Relaxed structures from a DFT study of Br on Se's site in free-standing monolayer 2H-MoSe2

They can include metastable forms and reference structures, such as a clean host or a free molecule. Learned potentials proposed many of the starting structures, and made any amorphous part.

A slab (BrMo36Se71, charge +2, net moment 1 μB), relaxed in r2SCAN+rVV10:
108
Lattice="19.822 0 0 -9.911 17.1663 0 0 0 19" pbc="T T F"
Se 3.296 1.923 7.811
Se 6.604 1.909 7.791
Se 9.909 1.909 7.784
Se 13.22 1.912 7.787
Se 16.529 1.918 7.807
Se -1.657 4.755 7.807
Se 1.66 4.752 7.81
Se 4.953 4.768 7.795
Se 8.26 4.771 7.785
Se 11.564 4.767 7.783
Se 14.865 4.769 7.796
Se -3.303 7.623 7.788
Se -0.002 7.615 7.796
Se 3.307 7.626 7.792
Se 6.609 7.626 7.785
Se 9.908 7.629 7.783
Se 13.215 7.63 7.784
Se -4.959 10.489 7.784
Se -1.651 10.487 7.786
Se 1.654 10.484 7.784
Se 4.955 10.49 7.784
Se 8.262 10.492 7.784
Se 11.562 10.488 7.786
Se -6.611 13.355 7.79
Se -3.308 13.352 7.787
Se -0.003 13.352 7.783
Se 3.31 13.355 7.784
Se 6.615 13.351 7.79
Se 9.91 13.352 7.796
Se -8.274 16.212 7.812
Se -4.97 16.22 7.795
Se -1.655 16.218 7.786
Se 1.657 16.213 7.785
Se 4.967 16.22 7.797
Se 8.278 16.215 7.807
Se -0.001 1.907 7.859
Mo 6.602 -0.001 9.449
Mo 9.915 0.001 9.443
Mo 13.215 0.008 9.448
Mo 8.26 2.865 9.445
Mo 11.562 2.86 9.444
Mo 6.608 5.721 9.449
Mo 9.915 5.722 9.443
Mo 13.209 5.726 9.447
Mo -4.953 8.582 9.444
Mo -1.656 8.58 9.448
Mo 1.652 8.578 9.449
Mo 4.962 8.584 9.446
Mo 8.258 8.585 9.444
Mo 11.561 8.579 9.443
Mo -6.609 11.445 9.446
Mo -3.307 11.44 9.443
Mo 0.005 11.442 9.442
Mo 3.303 11.447 9.443
Mo 6.609 11.439 9.445
Mo 9.912 11.441 9.449
Mo -4.958 14.308 9.45
Mo -1.654 14.309 9.443
Mo 1.653 14.302 9.442
Mo 4.962 14.304 9.448
Mo 3.293 0.009 9.465
Mo 16.534 0.005 9.462
Mo 1.671 2.872 9.488
Mo 4.964 2.866 9.462
Mo 14.864 2.861 9.459
Mo 18.147 2.875 9.485
Mo 0.004 5.707 9.463
Mo 3.308 5.725 9.462
Mo 16.514 5.725 9.46
Mo 8.259 14.303 9.461
Mo 11.562 14.295 9.462
Mo 9.911 17.142 9.488
Se 3.333 1.911 11.13
Se 6.621 1.905 11.111
Se 9.91 1.908 11.104
Se 13.205 1.909 11.111
Se 16.492 1.906 11.129
Se -1.665 4.792 11.129
Se 1.668 4.79 11.131
Se 4.966 4.776 11.119
Se 8.265 4.771 11.105
Se 11.56 4.767 11.105
Se 14.853 4.775 11.114
Se -3.308 7.637 11.112
Se -0.002 7.631 11.11
Se 3.311 7.642 11.111
Se 6.612 7.63 11.106
Se 9.909 7.629 11.103
Se 13.213 7.633 11.105
Se -4.958 10.49 11.104
Se -1.65 10.493 11.102
Se 1.654 10.49 11.105
Se 4.954 10.491 11.104
Se 8.26 10.487 11.107
Se 11.565 10.484 11.105
Se -6.6 13.343 11.113
Se -3.302 13.349 11.103
Se 6.603 13.339 11.111
Se 9.909 13.337 11.118
Se -0.002 13.352 11.101
Se 3.304 13.353 11.104
Se -8.245 16.186 11.129
Se -4.956 16.212 11.114
Se -1.649 16.214 11.104
Se 1.653 16.21 11.103
Se 4.954 16.212 11.108
Se 8.248 16.19 11.131
Br -0.002 1.908 11.217

A slab (BrMo36Se71, charge +1), relaxed in r2SCAN+rVV10:
108
Lattice="19.822 0 0 -9.911 17.1663 0 0 0 19" pbc="T T F"
Se 3.298 1.921 7.81
Se 6.606 1.91 7.796
Se 9.91 1.908 7.79
Se 13.216 1.91 7.791
Se 16.527 1.921 7.807
Se -1.659 4.756 7.806
Se 1.661 4.755 7.809
Se 4.958 4.769 7.799
Se 8.26 4.77 7.791
Se 11.562 4.77 7.789
Se 14.865 4.77 7.796
Se -3.306 7.627 7.792
Se 0.001 7.618 7.797
Se 3.307 7.626 7.793
Se 6.61 7.628 7.791
Se 9.911 7.629 7.79
Se 13.213 7.629 7.79
Se -4.957 10.49 7.79
Se -1.653 10.487 7.79
Se 1.653 10.487 7.789
Se 4.958 10.489 7.789
Se 8.262 10.488 7.79
Se 11.562 10.489 7.791
Se 9.912 13.348 7.799
Se -6.611 13.351 7.796
Se -3.308 13.353 7.792
Se -0.001 13.352 7.79
Se 3.307 13.352 7.789
Se 6.612 13.351 7.793
Se -8.273 16.211 7.811
Se -4.966 16.218 7.801
Se -1.655 16.215 7.792
Se 1.654 16.214 7.79
Se 4.967 16.218 7.796
Se 8.277 16.211 7.808
Se 0.001 1.907 7.854
Mo 9.911 0.001 9.448
Mo 13.218 0.003 9.449
Mo 8.261 2.863 9.45
Mo 11.562 2.863 9.448
Mo 9.912 5.722 9.448
Mo -1.654 8.579 9.449
Mo 1.654 8.58 9.45
Mo 4.959 8.583 9.449
Mo 8.261 8.582 9.449
Mo 11.562 8.582 9.449
Mo 14.864 8.582 9.448
Mo -3.305 11.443 9.448
Mo 0 11.442 9.446
Mo 3.306 11.443 9.446
Mo 6.61 11.441 9.448
Mo -1.653 14.306 9.448
Mo 1.654 14.306 9.446
Mo 4.96 14.305 9.449
Mo 3.293 0.007 9.464
Mo 6.605 0.003 9.453
Mo 16.532 0.006 9.459
Mo 1.673 2.873 9.482
Mo 4.962 2.864 9.463
Mo 14.861 2.863 9.458
Mo 18.15 2.873 9.48
Mo 0 5.708 9.46
Mo 3.31 5.726 9.461
Mo 6.612 5.724 9.452
Mo 13.211 5.724 9.45
Mo 16.513 5.726 9.458
Mo 9.911 11.439 9.452
Mo 13.213 11.441 9.45
Mo -4.96 14.305 9.453
Mo 8.26 14.299 9.46
Mo 11.563 14.298 9.462
Mo 9.912 17.143 9.483
Se 3.33 1.91 11.127
Se 6.619 1.908 11.113
Se 9.912 1.908 11.106
Se 13.205 1.907 11.109
Se 16.492 1.908 11.122
Se -1.666 4.791 11.123
Se 1.666 4.791 11.124
Se 4.968 4.776 11.117
Se 8.264 4.77 11.109
Se 11.56 4.769 11.107
Se 14.855 4.775 11.114
Se -3.309 7.638 11.11
Se 0 7.63 11.108
Se 3.31 7.64 11.111
Se 6.611 7.632 11.108
Se 9.912 7.629 11.107
Se 13.212 7.631 11.108
Se -4.956 10.489 11.107
Se -1.651 10.49 11.105
Se 1.653 10.491 11.104
Se 4.957 10.49 11.105
Se 8.259 10.486 11.108
Se 11.563 10.485 11.109
Se -6.602 13.341 11.114
Se 6.602 13.342 11.11
Se 9.911 13.337 11.117
Se -3.303 13.35 11.107
Se 0.001 13.351 11.103
Se 3.304 13.351 11.104
Se -8.247 16.189 11.126
Se -4.955 16.213 11.112
Se -1.65 16.212 11.107
Se 1.653 16.212 11.104
Se 4.957 16.212 11.107
Se 8.248 16.189 11.124
Br 0 1.908 11.211

A slab (BrMo36Se71, net moment 1 μB), relaxed in r2SCAN+rVV10:
108
Lattice="19.822 0 0 -9.911 17.1663 0 0 0 19" pbc="T T F"
Se 3.328 1.892 7.72
Se 6.617 1.902 7.732
Se 9.916 1.905 7.736
Se 13.22 1.908 7.747
Se 1.649 4.793 7.723
Se 4.956 4.768 7.731
Se 8.263 4.768 7.732
Se 11.566 4.768 7.741
Se -0.006 7.627 7.748
Se 3.304 7.639 7.731
Se 6.609 7.632 7.732
Se 9.913 7.63 7.738
Se 13.215 7.628 7.745
Se -4.956 10.49 7.747
Se -1.653 10.49 7.745
Se 1.651 10.492 7.74
Se 4.957 10.495 7.736
Se 8.261 10.492 7.74
Se 11.562 10.491 7.745
Se -3.304 13.35 7.745
Se 0.001 13.351 7.741
Se 3.308 13.355 7.741
Se 6.611 13.355 7.747
Se -4.959 16.207 7.748
Se -1.65 16.21 7.739
Se 1.658 16.213 7.741
Se 0.004 1.91 7.818
Se 16.531 1.919 7.772
Se -1.661 4.753 7.774
Se 14.867 4.766 7.756
Se -3.304 7.624 7.754
Se -6.612 13.354 7.753
Se 9.91 13.353 7.756
Se -8.277 16.213 7.774
Se 4.967 16.219 7.754
Se 8.277 16.218 7.773
Mo 1.721 2.892 9.348
Mo 6.611 -0.001 9.396
Mo 9.913 -0.001 9.396
Mo 13.215 0.001 9.404
Mo 16.525 0.003 9.424
Mo 4.967 2.854 9.387
Mo 8.264 2.861 9.39
Mo 11.561 2.861 9.398
Mo 14.858 2.861 9.417
Mo -0.009 5.725 9.413
Mo 3.305 5.734 9.386
Mo 6.61 5.723 9.386
Mo 9.91 5.721 9.393
Mo 13.211 5.722 9.405
Mo 16.51 5.722 9.42
Mo -1.651 8.587 9.406
Mo 1.654 8.585 9.396
Mo 4.957 8.586 9.39
Mo 8.259 8.582 9.393
Mo 11.561 8.582 9.399
Mo 14.864 8.583 9.405
Mo -3.302 11.444 9.403
Mo 0.001 11.445 9.399
Mo 3.305 11.446 9.396
Mo 6.607 11.442 9.398
Mo 9.909 11.441 9.405
Mo 13.213 11.442 9.404
Mo -4.951 14.303 9.406
Mo -1.65 14.305 9.399
Mo 1.654 14.306 9.398
Mo 4.957 14.305 9.404
Mo 8.255 14.298 9.417
Mo 11.56 14.298 9.42
Mo -6.607 17.159 9.412
Mo 18.141 2.869 9.453
Mo 9.904 17.14 9.455
Se 6.613 1.909 11.05
Se 1.667 4.77 11.046
Se 4.958 4.769 11.038
Se 8.256 4.768 11.047
Se 3.309 7.632 11.049
Se 6.606 7.626 11.047
Se 3.317 1.915 11.051
Se 9.908 1.907 11.052
Se 13.2 1.905 11.064
Se 16.484 1.905 11.089
Se -1.661 4.796 11.082
Se 11.555 4.768 11.056
Se 14.852 4.772 11.073
Se -3.307 7.64 11.066
Se 0.004 7.637 11.062
Se 9.907 7.627 11.052
Se 13.21 7.63 11.06
Se -4.955 10.491 11.06
Se -1.649 10.495 11.061
Se 1.655 10.491 11.054
Se 4.954 10.487 11.052
Se 8.255 10.483 11.056
Se 11.562 10.485 11.06
Se -6.599 13.343 11.066
Se 3.302 13.349 11.056
Se 6.598 13.339 11.064
Se 9.908 13.337 11.072
Se -3.298 13.351 11.061
Se 0.002 13.352 11.055
Se -8.239 16.192 11.082
Se -4.946 16.212 11.061
Se -1.649 16.213 11.054
Se 1.65 16.211 11.056
Se 4.95 16.209 11.066
Se 8.241 16.184 11.088
Br -0.081 1.861 11.28

A slab (BrMo36Se71, net moment 1 μB), relaxed in r2SCAN+rVV10:
108
Lattice="19.822 0 0 -9.911 17.1663 0 0 0 19" pbc="T T F"
Se 6.602 1.908 7.746
Se 9.907 1.906 7.736
Se 13.206 1.903 7.731
Se 16.499 1.892 7.723
Se -1.651 4.796 7.72
Se 8.257 4.769 7.74
Se 11.56 4.768 7.732
Se 14.867 4.769 7.731
Se -3.304 7.64 7.732
Se 0.006 7.628 7.748
Se 6.607 7.628 7.744
Se 9.91 7.63 7.737
Se 13.214 7.632 7.732
Se -4.956 10.495 7.736
Se -1.651 10.493 7.739
Se 1.653 10.49 7.744
Se 4.956 10.49 7.746
Se 8.26 10.491 7.745
Se 11.562 10.492 7.74
Se -6.611 13.355 7.746
Se -3.307 13.356 7.741
Se -0.001 13.352 7.741
Se 3.305 13.35 7.744
Se -1.657 16.214 7.74
Se 1.651 16.21 7.739
Se 4.961 16.208 7.748
Se -0.005 1.908 7.817
Se 3.289 1.919 7.772
Se 1.66 4.752 7.773
Se 4.954 4.767 7.755
Se 3.304 7.624 7.752
Se 6.612 13.354 7.753
Se 9.912 13.353 7.755
Se -8.276 16.217 7.771
Se -4.967 16.219 7.753
Se 8.277 16.212 7.773
Mo 18.11 2.905 9.35
Mo 3.297 0.003 9.423
Mo 6.607 0.001 9.403
Mo 9.909 0 9.395
Mo 13.212 0 9.396
Mo 4.963 2.861 9.416
Mo 8.261 2.861 9.397
Mo 11.56 2.861 9.39
Mo 14.856 2.856 9.386
Mo -3.303 5.734 9.387
Mo 0.006 5.725 9.411
Mo 3.311 5.723 9.419
Mo 6.611 5.722 9.404
Mo 9.912 5.721 9.393
Mo 13.213 5.724 9.386
Mo -4.957 8.587 9.391
Mo -1.653 8.587 9.396
Mo 1.652 8.588 9.405
Mo 4.958 8.583 9.404
Mo 8.261 8.582 9.399
Mo 11.564 8.582 9.393
Mo -6.607 11.442 9.398
Mo -3.304 11.446 9.395
Mo 0 11.446 9.398
Mo 3.303 11.445 9.403
Mo 6.609 11.441 9.404
Mo 9.913 11.44 9.404
Mo -8.255 14.298 9.416
Mo -4.957 14.305 9.403
Mo -1.654 14.306 9.397
Mo 1.651 14.305 9.398
Mo 4.951 14.303 9.406
Mo 8.263 14.297 9.42
Mo 6.609 17.156 9.412
Mo 1.677 2.868 9.454
Mo 9.918 17.137 9.453
Se 13.21 1.91 11.049
Se 16.509 1.919 11.046
Se 11.566 4.769 11.047
Se 14.865 4.769 11.038
Se -3.308 7.633 11.05
Se 13.216 7.627 11.047
Se 3.337 1.905 11.087
Se 6.622 1.905 11.063
Se 9.914 1.907 11.051
Se -1.665 4.776 11.052
Se 1.66 4.795 11.081
Se 4.969 4.773 11.071
Se 8.267 4.768 11.055
Se -0.004 7.638 11.061
Se 3.307 7.64 11.065
Se 6.612 7.63 11.059
Se 9.915 7.627 11.052
Se -4.954 10.488 11.052
Se -1.654 10.492 11.054
Se 1.649 10.495 11.06
Se 4.955 10.49 11.06
Se 8.261 10.485 11.059
Se 11.567 10.483 11.056
Se -6.598 13.34 11.063
Se 6.6 13.343 11.065
Se 9.915 13.336 11.072
Se -3.302 13.35 11.056
Se -0.002 13.353 11.055
Se 3.298 13.351 11.061
Se -8.24 16.183 11.088
Se -4.949 16.209 11.065
Se -1.649 16.212 11.055
Se 1.65 16.214 11.053
Se 4.947 16.212 11.061
Se 8.24 16.19 11.082
Br 0.079 1.86 11.28

A slab (BrMo36Se71, charge +1), relaxed in HSE06:
108
Lattice="19.6876 0 0 -9.8438 17.05 0 0 0 19" pbc="T T F"
Se 3.273 1.908 7.824
Se 6.56 1.898 7.805
Se 9.844 1.896 7.799
Se 13.128 1.898 7.803
Se 16.416 1.908 7.823
Se -1.648 4.722 7.823
Se 1.648 4.722 7.823
Se 4.923 4.736 7.81
Se 8.204 4.737 7.799
Se 11.485 4.737 7.799
Se 14.765 4.737 7.809
Se -3.283 7.574 7.803
Se 0 7.565 7.81
Se 3.284 7.574 7.804
Se 6.565 7.577 7.799
Se 9.844 7.577 7.797
Se 13.124 7.577 7.799
Se -4.923 10.419 7.799
Se -1.641 10.415 7.799
Se 1.642 10.415 7.799
Se 4.924 10.418 7.798
Se 8.205 10.418 7.799
Se 11.483 10.418 7.799
Se -6.566 13.261 7.805
Se -3.286 13.263 7.8
Se 0 13.261 7.798
Se 3.286 13.263 7.799
Se 6.567 13.261 7.804
Se 9.844 13.26 7.81
Se -8.219 16.103 7.824
Se -4.934 16.109 7.812
Se -1.644 16.106 7.8
Se 1.644 16.105 7.799
Se 4.934 16.109 7.81
Se 8.22 16.103 7.823
Se 0 1.894 7.867
Mo 9.844 0.001 9.449
Mo 9.844 5.684 9.449
Mo 8.205 8.524 9.449
Mo 11.484 8.524 9.449
Mo -3.282 11.366 9.449
Mo 0 11.365 9.448
Mo 3.283 11.366 9.448
Mo -1.642 14.209 9.448
Mo 1.643 14.209 9.448
Mo 3.269 0.007 9.47
Mo 6.561 0.004 9.455
Mo 13.127 0.003 9.453
Mo 16.419 0.007 9.468
Mo 4.928 2.845 9.466
Mo 8.205 2.844 9.451
Mo 11.484 2.844 9.45
Mo 14.76 2.844 9.465
Mo 1.66 2.854 9.491
Mo 18.028 2.853 9.49
Mo 0 5.67 9.468
Mo 3.287 5.687 9.465
Mo 6.566 5.685 9.454
Mo 13.122 5.685 9.453
Mo 16.401 5.687 9.465
Mo -1.643 8.522 9.453
Mo 1.643 8.522 9.453
Mo 4.925 8.525 9.451
Mo 14.763 8.525 9.451
Mo 6.565 11.364 9.451
Mo 9.844 11.362 9.454
Mo 13.124 11.364 9.451
Mo -4.926 14.208 9.455
Mo 4.927 14.208 9.453
Mo 8.203 14.202 9.466
Mo 11.485 14.202 9.466
Mo 9.844 17.028 9.491
Se 3.31 1.896 11.125
Se 6.575 1.895 11.108
Se 9.844 1.894 11.101
Se 13.113 1.894 11.107
Se 16.378 1.895 11.124
Se 4.936 4.744 11.113
Se 8.208 4.738 11.103
Se 11.481 4.737 11.102
Se 14.753 4.744 11.112
Se -1.656 4.761 11.124
Se 1.656 4.761 11.125
Se -3.287 7.589 11.107
Se 0 7.581 11.106
Se 3.288 7.589 11.107
Se 6.567 7.581 11.103
Se 9.844 7.577 11.101
Se 13.122 7.58 11.103
Se -4.922 10.419 11.101
Se -1.64 10.421 11.1
Se 1.641 10.421 11.1
Se 4.922 10.419 11.1
Se 8.203 10.414 11.103
Se 11.485 10.414 11.103
Se -6.556 13.25 11.108
Se 6.556 13.25 11.107
Se 9.844 13.245 11.113
Se -3.28 13.26 11.101
Se 0 13.261 11.097
Se 3.28 13.26 11.1
Se -8.189 16.077 11.126
Se -4.92 16.102 11.108
Se -1.639 16.102 11.101
Se 1.64 16.102 11.1
Se 4.92 16.101 11.106
Se 8.19 16.077 11.125
Br 0 1.895 11.203

A slab (BrMo36Se71, net moment 1 μB), relaxed in HSE06:
108
Lattice="19.6876 0 0 -9.8438 17.05 0 0 0 19" pbc="T T F"
Se 3.31 1.871 7.715
Se 6.575 1.887 7.73
Se 9.85 1.892 7.737
Se 13.131 1.896 7.749
Se 4.921 4.735 7.729
Se 8.207 4.735 7.731
Se 11.488 4.736 7.743
Se 1.633 4.77 7.717
Se 3.281 7.591 7.73
Se 6.564 7.581 7.732
Se 9.846 7.579 7.739
Se 13.126 7.577 7.748
Se -1.643 10.419 7.748
Se 1.639 10.423 7.741
Se 4.923 10.426 7.737
Se 8.205 10.422 7.742
Se 11.484 10.42 7.748
Se -3.282 13.259 7.748
Se 0.001 13.261 7.744
Se 3.286 13.266 7.743
Se 6.567 13.266 7.749
Se -1.638 16.099 7.741
Se 1.647 16.104 7.743
Se 0.004 1.897 7.816
Se 16.424 1.908 7.78
Se -1.651 4.719 7.781
Se 14.767 4.735 7.759
Se -3.283 7.573 7.758
Se -0.009 7.578 7.751
Se -4.923 10.419 7.751
Se -6.567 13.262 7.758
Se 9.844 13.263 7.759
Se -8.223 16.103 7.781
Se -4.925 16.094 7.751
Se 4.935 16.11 7.757
Se 8.225 16.111 7.781
Mo 1.711 2.877 9.33
Mo 6.567 -0.001 9.39
Mo 9.847 -0.001 9.39
Mo 13.127 0.001 9.399
Mo 16.412 0.003 9.422
Mo 4.935 2.833 9.376
Mo 8.207 2.84 9.383
Mo 11.483 2.841 9.393
Mo 14.757 2.843 9.413
Mo -0.013 5.691 9.409
Mo 3.281 5.699 9.375
Mo 6.564 5.684 9.378
Mo 9.842 5.682 9.387
Mo 13.121 5.684 9.401
Mo 16.397 5.685 9.418
Mo -1.642 8.531 9.403
Mo 1.642 8.529 9.39
Mo 4.923 8.529 9.383
Mo 8.202 8.524 9.387
Mo 11.482 8.524 9.395
Mo 14.762 8.525 9.401
Mo -3.28 11.367 9.4
Mo 0.001 11.368 9.395
Mo 3.282 11.369 9.39
Mo 6.562 11.366 9.393
Mo 9.842 11.363 9.4
Mo 13.124 11.364 9.401
Mo -4.917 14.204 9.403
Mo -1.639 14.208 9.395
Mo 1.643 14.209 9.393
Mo 4.924 14.209 9.399
Mo 8.2 14.2 9.413
Mo 11.482 14.2 9.418
Mo -6.562 17.036 9.409
Mo 18.026 2.849 9.456
Mo 9.841 17.03 9.457
Se 3.292 1.904 11.033
Se 6.567 1.897 11.035
Se 9.84 1.894 11.039
Se 1.656 4.738 11.029
Se 4.921 4.736 11.019
Se 8.198 4.736 11.033
Se 11.475 4.736 11.043
Se 3.286 7.58 11.035
Se 6.56 7.573 11.032
Se 9.838 7.574 11.039
Se 13.119 7.579 11.049
Se 1.644 10.421 11.041
Se 4.92 10.416 11.039
Se 8.198 10.411 11.043
Se 11.482 10.413 11.049
Se 0.003 13.263 11.044
Se 3.28 13.259 11.044
Se -1.637 16.104 11.042
Se 1.639 16.102 11.044
Se 13.11 1.893 11.052
Se 16.37 1.893 11.077
Se 14.75 4.741 11.062
Se -1.648 4.767 11.073
Se -3.286 7.59 11.056
Se 0.004 7.589 11.051
Se -4.922 10.419 11.051
Se -1.638 10.425 11.051
Se 6.553 13.249 11.052
Se 9.84 13.245 11.062
Se -6.554 13.251 11.056
Se -3.275 13.261 11.05
Se -8.18 16.081 11.073
Se -4.91 16.101 11.051
Se 4.915 16.099 11.056
Se 8.184 16.072 11.077
Br -0.101 1.837 11.285

A slab (BrMo36Se71, charge -1, net moment 2 μB), relaxed in r2SCAN+rVV10:
108
Lattice="19.822 0 0 -9.911 17.1663 0 0 0 19" pbc="T T F"
Se 3.319 1.903 7.737
Se 6.61 1.904 7.738
Se 9.911 1.904 7.732
Se 13.211 1.903 7.737
Se 16.502 1.9 7.734
Se -1.649 4.773 7.744
Se 1.654 4.779 7.741
Se 4.955 4.767 7.739
Se 8.259 4.767 7.732
Se 11.563 4.766 7.731
Se 14.868 4.765 7.738
Se -3.302 7.63 7.735
Se 0 7.633 7.738
Se 3.302 7.632 7.737
Se 6.606 7.629 7.731
Se 9.911 7.629 7.729
Se 13.216 7.628 7.73
Se -4.954 10.491 7.731
Se -1.651 10.492 7.732
Se 1.65 10.493 7.732
Se 4.953 10.492 7.731
Se 8.258 10.492 7.73
Se 11.563 10.492 7.73
Se -6.605 13.353 7.735
Se -3.301 13.351 7.732
Se -0.001 13.351 7.733
Se 3.299 13.35 7.732
Se 6.603 13.352 7.735
Se 9.91 13.356 7.736
Se -8.252 16.213 7.741
Se -4.952 16.211 7.739
Se -1.65 16.209 7.733
Se 1.648 16.209 7.733
Se 4.95 16.21 7.74
Se 8.247 16.207 7.736
Se 0.004 1.914 7.817
Mo 1.731 2.899 9.399
Mo 4.965 2.858 9.399
Mo 8.264 2.861 9.389
Mo 11.558 2.86 9.389
Mo 14.858 2.855 9.398
Mo 18.091 2.881 9.396
Mo -3.307 5.728 9.395
Mo 0.005 5.739 9.406
Mo 3.307 5.73 9.398
Mo 6.61 5.723 9.389
Mo 9.911 5.721 9.386
Mo 13.212 5.722 9.388
Mo -4.958 8.586 9.387
Mo -1.649 8.591 9.392
Mo 1.648 8.593 9.393
Mo 4.958 8.587 9.388
Mo 8.259 8.584 9.385
Mo 11.563 8.584 9.385
Mo -6.606 11.441 9.386
Mo -3.302 11.445 9.389
Mo -0.001 11.445 9.39
Mo 3.3 11.445 9.389
Mo 6.605 11.441 9.387
Mo 9.91 11.443 9.387
Mo -8.255 14.301 9.394
Mo -4.946 14.303 9.391
Mo -1.651 14.303 9.39
Mo 1.649 14.304 9.39
Mo 4.944 14.301 9.392
Mo 8.251 14.302 9.395
Mo 9.899 17.095 9.393
Mo -6.591 17.164 9.406
Mo -3.296 17.158 9.393
Mo 0 17.162 9.39
Mo 3.294 17.157 9.393
Mo 6.592 17.161 9.405
Se 6.619 1.903 11.048
Se 9.911 1.905 11.046
Se 13.202 1.903 11.048
Se 4.963 4.772 11.049
Se 8.262 4.769 11.044
Se 11.561 4.769 11.043
Se 14.86 4.771 11.047
Se -3.306 7.637 11.046
Se 3.307 7.641 11.047
Se 6.609 7.631 11.043
Se 9.911 7.63 11.041
Se 13.214 7.63 11.042
Se -4.955 10.491 11.043
Se -1.653 10.495 11.048
Se 1.651 10.496 11.049
Se 4.955 10.492 11.044
Se 8.259 10.49 11.042
Se 11.563 10.49 11.041
Se -6.602 13.345 11.046
Se -3.3 13.348 11.048
Se 3.298 13.348 11.049
Se 6.599 13.344 11.047
Se 9.91 13.347 11.045
Se -0.001 13.35 11.047
Se -1.647 16.208 11.05
Se 1.646 16.208 11.05
Se 3.336 1.904 11.067
Se 16.486 1.9 11.069
Se -1.664 4.785 11.053
Se 1.666 4.794 11.062
Se 0 7.645 11.054
Se -8.25 16.195 11.054
Se -4.943 16.204 11.054
Se 4.941 16.204 11.053
Se 8.241 16.193 11.062
Br 0.007 1.917 11.271

A slab (BrMo36Se71, charge -1), relaxed in r2SCAN+rVV10:
108
Lattice="19.822 0 0 -9.911 17.1663 0 0 0 19" pbc="T T F"
Se 0.003 1.908 7.569
Se 3.254 1.942 7.746
Se 6.597 1.909 7.7
Se 9.912 1.907 7.697
Se 13.227 1.908 7.699
Se 16.571 1.941 7.746
Se -1.653 4.707 7.747
Se 1.658 4.707 7.747
Se 4.962 4.771 7.699
Se 8.26 4.766 7.701
Se 11.564 4.767 7.7
Se 14.863 4.771 7.698
Se -3.297 7.62 7.698
Se 0.002 7.601 7.702
Se 3.3 7.619 7.7
Se 6.606 7.63 7.701
Se 9.912 7.629 7.699
Se 13.218 7.631 7.7
Se -4.953 10.491 7.696
Se -1.649 10.483 7.699
Se 1.652 10.483 7.699
Se 4.956 10.491 7.697
Se 8.258 10.491 7.7
Se 11.566 10.492 7.7
Se 9.912 13.346 7.698
Se -6.612 13.361 7.698
Se -3.308 13.356 7.699
Se 0.002 13.352 7.695
Se 3.311 13.356 7.699
Se 6.615 13.361 7.699
Se -8.313 16.241 7.746
Se -4.979 16.228 7.702
Se -1.658 16.216 7.699
Se 1.66 16.216 7.699
Se 4.982 16.227 7.702
Se 8.316 16.24 7.746
Mo 3.291 0.008 9.37
Mo 6.597 0.001 9.357
Mo 9.912 0.001 9.352
Mo 13.227 0.001 9.357
Mo 16.533 0.008 9.369
Mo 0.001 0.179 9.389
Mo -1.496 2.771 9.389
Mo 1.5 2.773 9.39
Mo 4.975 2.888 9.367
Mo 8.258 2.855 9.356
Mo 11.566 2.856 9.355
Mo 14.849 2.888 9.365
Mo 0.002 5.707 9.37
Mo 3.338 5.725 9.367
Mo 6.611 5.724 9.358
Mo 9.912 5.721 9.355
Mo 13.214 5.723 9.357
Mo 16.487 5.726 9.365
Mo -4.948 8.584 9.355
Mo -1.645 8.573 9.357
Mo 1.648 8.573 9.358
Mo 4.951 8.584 9.356
Mo 8.259 8.584 9.355
Mo 11.565 8.584 9.355
Mo -6.602 11.449 9.355
Mo -3.302 11.444 9.352
Mo 0.002 11.444 9.352
Mo 3.306 11.444 9.353
Mo 6.605 11.449 9.355
Mo 9.912 11.441 9.357
Mo -4.96 14.315 9.357
Mo -1.651 14.306 9.351
Mo 1.654 14.306 9.352
Mo 4.964 14.315 9.357
Mo 8.274 14.276 9.366
Mo 11.551 14.275 9.365
Se 3.294 1.921 11.019
Se 6.608 1.905 11.02
Se 9.913 1.905 11.011
Se 13.216 1.905 11.019
Se 16.531 1.921 11.018
Se -1.657 4.751 11.018
Se 1.66 4.752 11.019
Se 4.97 4.776 11.029
Se 8.263 4.766 11.012
Se 11.562 4.767 11.011
Se 14.855 4.776 11.028
Se -3.3 7.631 11.019
Se 0.001 7.615 11.019
Se 3.302 7.631 11.02
Se 6.608 7.633 11.012
Se 9.913 7.63 11.011
Se 13.217 7.633 11.011
Se -4.952 10.492 11.01
Se -1.649 10.488 11.007
Se 1.651 10.488 11.008
Se 4.955 10.492 11.011
Se 8.257 10.489 11.012
Se 11.568 10.49 11.011
Se 9.912 13.336 11.028
Se -6.604 13.353 11.019
Se -3.304 13.355 11.007
Se 0.001 13.352 11.008
Se 3.307 13.355 11.007
Se 6.607 13.353 11.019
Se -8.276 16.216 11.018
Se -4.967 16.22 11.019
Se -1.654 16.213 11.007
Se 1.656 16.213 11.007
Se 4.97 16.22 11.019
Se 8.278 16.216 11.018
Br 0.003 1.909 11.431
